Relaxed structures from a DFT study of Cl substituting for W at the coincidence interface of tetragonal WSi2(110) with N-terminated TiN(111)

They can include metastable forms and reference structures, such as a clean host or a free molecule. Learned potentials proposed many of the starting structures, and made any amorphous part.

A slab (ClN36Si52Ti27W25), relaxed in r2SCAN with the first 30 atoms held:
141
Lattice="9.0291 0 0 4.4596 7.8509 0 0 0 35.81" pbc="T T F"
Ti 9.008 3.496 12.332
Ti 1.488 0.871 12.423
Ti 7.527 0.857 12.367
Ti 6.018 3.502 12.382
Ti 4.458 6.132 12.35
Ti 7.488 6.1 12.364
Ti 10.525 6.139 12.375
Ti 4.536 0.872 12.461
Ti 3.003 3.52 12.505
N 0.054 0.028 13.44
N 6.02 0.035 13.446
N 10.409 2.684 13.41
N 3.004 5.223 13.431
N 7.472 7.735 13.411
N 4.603 2.68 13.467
N 8.992 5.24 13.517
N 7.53 2.649 13.585
N 6.009 5.255 13.58
Si 9.947 2.996 15.145
W 7.517 4.397 15.073
Si 7.518 1.8 15.235
Si 5.136 3.008 15.206
Si 5.261 5.669 15.233
Si 9.708 5.662 15.187
Si 7.502 7.181 15.15
W 0.703 0.423 15.442
W 5.338 0.416 15.47
W 2.986 4.462 15.484
Si 2.984 1.752 15.637
Si 12.005 7.001 15.594
N 0.004 0.006 6.504
N 3.015 0.007 6.503
N 6.024 0.007 6.507
N 1.492 2.623 6.503
N 4.501 2.624 6.509
N 7.509 2.622 6.502
N 2.978 5.239 6.507
N 5.985 5.24 6.502
N 8.997 5.24 6.5
Ti 6.003 1.746 7.249
Ti 9.016 1.747 7.241
Ti 4.481 4.364 7.25
Ti 7.491 4.364 7.228
Ti 10.502 4.364 7.243
Ti 5.968 6.983 7.241
Ti 8.979 6.983 7.242
Ti 11.988 6.981 7.25
Ti 2.996 1.747 7.251
N 1.523 0.889 8.785
N 4.514 0.888 8.792
N 7.529 0.887 8.779
N 2.999 3.493 8.793
N 6.004 3.5 8.792
N 9.022 3.5 8.787
N 4.487 6.113 8.779
N 7.495 6.121 8.787
N 10.5 6.115 8.782
Ti 0.012 0.014 9.907
Ti 3.028 0.015 9.899
Ti 6.038 0.016 9.918
Ti 1.509 2.629 9.9
Ti 4.508 2.627 9.926
Ti 7.519 2.622 9.881
Ti 2.988 5.245 9.92
Ti 5.99 5.25 9.88
Ti 9.018 5.254 9.875
N 6.025 1.76 11.137
N 9.027 1.759 11.118
N 4.503 4.373 11.138
N 7.501 4.371 11.124
N 10.514 4.376 11.126
N 5.984 6.986 11.118
N 8.995 6.986 11.127
N 3.016 1.759 11.156
N 12.002 6.991 11.154
Si 8.594 5.018 17.496
Si 6.387 1.121 17.64
W 8.631 2.421 17.613
Si 6.395 3.738 17.564
Si 10.87 3.747 17.636
Si 4.116 5.025 17.645
W 6.354 6.333 17.615
Si 8.614 7.626 17.631
Si 1.861 1.099 17.709
W 4.141 2.426 17.689
W 10.855 6.336 17.697
Si 13.129 7.658 17.68
W 0.75 0.454 19.916
W 5.264 0.458 19.915
Si 3.015 1.771 19.921
Si 7.528 1.775 19.888
Si 5.252 3.073 19.921
Si 9.746 3.07 19.897
W 2.983 4.374 19.914
W 7.497 4.379 19.887
Si 5.246 5.692 19.889
Si 9.743 5.686 19.91
Si 7.471 6.983 19.891
Si 11.975 6.985 19.913
Si 1.871 1.105 22.192
Si 6.388 1.106 22.178
W 4.128 2.423 22.177
W 8.637 2.417 22.166
Si 6.384 3.729 22.171
Si 10.891 3.727 22.173
Si 4.095 5.028 22.185
Si 8.61 5.028 22.182
W 6.354 6.342 22.151
W 10.87 6.339 22.173
Si 8.61 7.655 22.166
Si 13.118 7.654 22.184
W 0.758 0.46 24.418
W 5.264 0.452 24.406
W 2.973 4.375 24.444
W 7.505 4.381 24.417
Si 5.249 5.699 24.427
Si 7.498 7.008 24.427
Si 3.004 1.77 24.463
Si 7.518 1.764 24.487
Si 5.251 3.069 24.494
Si 9.757 3.068 24.463
Si 9.751 5.686 24.462
Si 11.99 6.998 24.495
Si 4.133 5.05 26.622
W 6.343 6.336 26.59
Si 6.271 1.038 26.71
Si 1.864 1.104 26.71
W 4.126 2.429 26.703
W 8.608 2.399 26.669
Si 8.611 5.025 26.71
W 10.879 6.337 26.703
Si 8.583 7.64 26.739
Si 10.854 3.706 26.874
Si 6.461 3.778 26.875
Si 13.207 7.702 26.876
Si 7.374 1.683 28.74
W 3.193 4.504 28.795
Si 5.324 5.744 28.774
Si 5.198 3 28.913
Si 11.905 6.99 28.913
Cl 6.119 6.208 30.657
